Relaxed structures from a DFT study of the gas-phase oxidative addition Rh(C2H4)(acac) + CH3CH2I → Rh(C2H4)(C2H5)(acac)I; acac: acetylacetonate

They can include metastable forms and fragments. Learned potentials proposed many of the starting structures.

A free molecule (7 C, 11 H, 2 O and 1 Rh atoms, singlet), relaxed in ωB97X-D3(BJ):
21
pbc="F F F"
Rh 0.071 1.645 0.489
C -1.331 3.045 -0.168
H -1.902 2.63 -1.005
H -0.843 4.007 -0.371
C -1.624 2.666 1.153
H -1.366 3.332 1.988
H -2.427 1.952 1.362
C -1.693 -1.938 -0.929
H -1.298 -2.94 -1.143
H -2.141 -1.519 -1.842
H -2.492 -2.015 -0.176
C -0.626 -0.995 -0.424
O -1.055 0.18 -0.18
C 0.69 -1.463 -0.268
H 0.876 -2.505 -0.528
C 1.787 -0.711 0.191
C 3.143 -1.365 0.302
H 3.49 -1.294 1.344
H 3.13 -2.418 -0.008
H 3.861 -0.808 -0.32
O 1.747 0.514 0.534

A free molecule (7 C, 11 H, 2 O and 1 Rh atoms, triplet), relaxed in ωB97X-D3(BJ):
21
pbc="F F F"
Rh -0.804 -1.417 0.566
C -2.238 -2.995 0.405
H -2.062 -3.727 1.202
H -3.245 -2.56 0.38
C -1.432 -2.976 -0.735
H -0.603 -3.687 -0.836
H -1.78 -2.526 -1.67
C 0.985 1.296 -2.466
H 1.494 2.266 -2.39
H 0.09 1.401 -3.099
H 1.65 0.572 -2.961
C 0.57 0.741 -1.119
O -0.026 -0.374 -1.163
C 0.879 1.491 0.039
H 1.396 2.439 -0.115
C 0.61 1.129 1.37
C 1.047 2.054 2.485
H 0.167 2.331 3.086
H 1.738 1.512 3.149
H 1.537 2.963 2.113
O 0.026 0.067 1.758

A free molecule (9 C, 16 H, 1 I, 2 O and 1 Rh atoms, singlet), relaxed in ωB97X-D3(BJ):
29
pbc="F F F"
Rh -0.349 1.314 -0.551
C -2.416 1.296 -1.312
H -2.78 0.281 -1.136
H -2.953 2.115 -0.828
C -1.549 1.559 -2.346
H -1.196 0.749 -2.993
H -1.38 2.586 -2.682
C -1.347 1.008 1.204
H -0.652 1.44 1.937
H -2.262 1.611 1.206
C -1.615 -0.457 1.484
H -0.686 -1.041 1.549
H -2.126 -0.541 2.46
H -2.265 -0.923 0.728
C 0.57 -2.855 -1.264
H -0.365 -3.292 -0.878
H 0.487 -2.823 -2.361
H 1.414 -3.495 -0.976
C 0.701 -1.448 -0.733
O -0.203 -0.645 -1.127
C 1.76 -1.135 0.137
H 2.453 -1.938 0.386
C 2.025 0.13 0.692
C 3.232 0.31 1.58
H 3.863 1.11 1.164
H 2.895 0.648 2.572
H 3.82 -0.61 1.684
O 1.343 1.193 0.523
I -0.419 3.854 -0.121

The reactants' complex (9 C, 16 H, 1 I, 2 O and 1 Rh atoms, singlet), relaxed in ωB97X-D3(BJ):
29
pbc="F F F"
Rh -0.576 0.677 -0.914
C -1.556 1.064 -2.724
H -0.977 0.599 -3.529
H -1.785 2.125 -2.881
C -2.371 0.272 -1.897
H -2.427 -0.81 -2.058
H -3.235 0.708 -1.383
C 2.621 -0.179 1.894
H 3.368 -0.981 1.957
H 2.014 -0.175 2.813
H 3.134 0.794 1.834
C 1.705 -0.325 0.699
O 0.82 0.586 0.596
C 1.888 -1.408 -0.173
H 2.697 -2.101 0.059
C 1.119 -1.687 -1.323
C 1.452 -2.91 -2.148
H 1.665 -2.598 -3.182
H 2.31 -3.466 -1.75
H 0.572 -3.57 -2.181
O 0.143 -1.007 -1.759
C -1.951 1.144 2.589
H -1.637 0.286 1.975
H -3.035 1.287 2.461
H -1.756 0.906 3.648
C -1.174 2.386 2.199
H -0.091 2.244 2.292
H -1.486 3.285 2.746
I -1.45 2.856 0.142
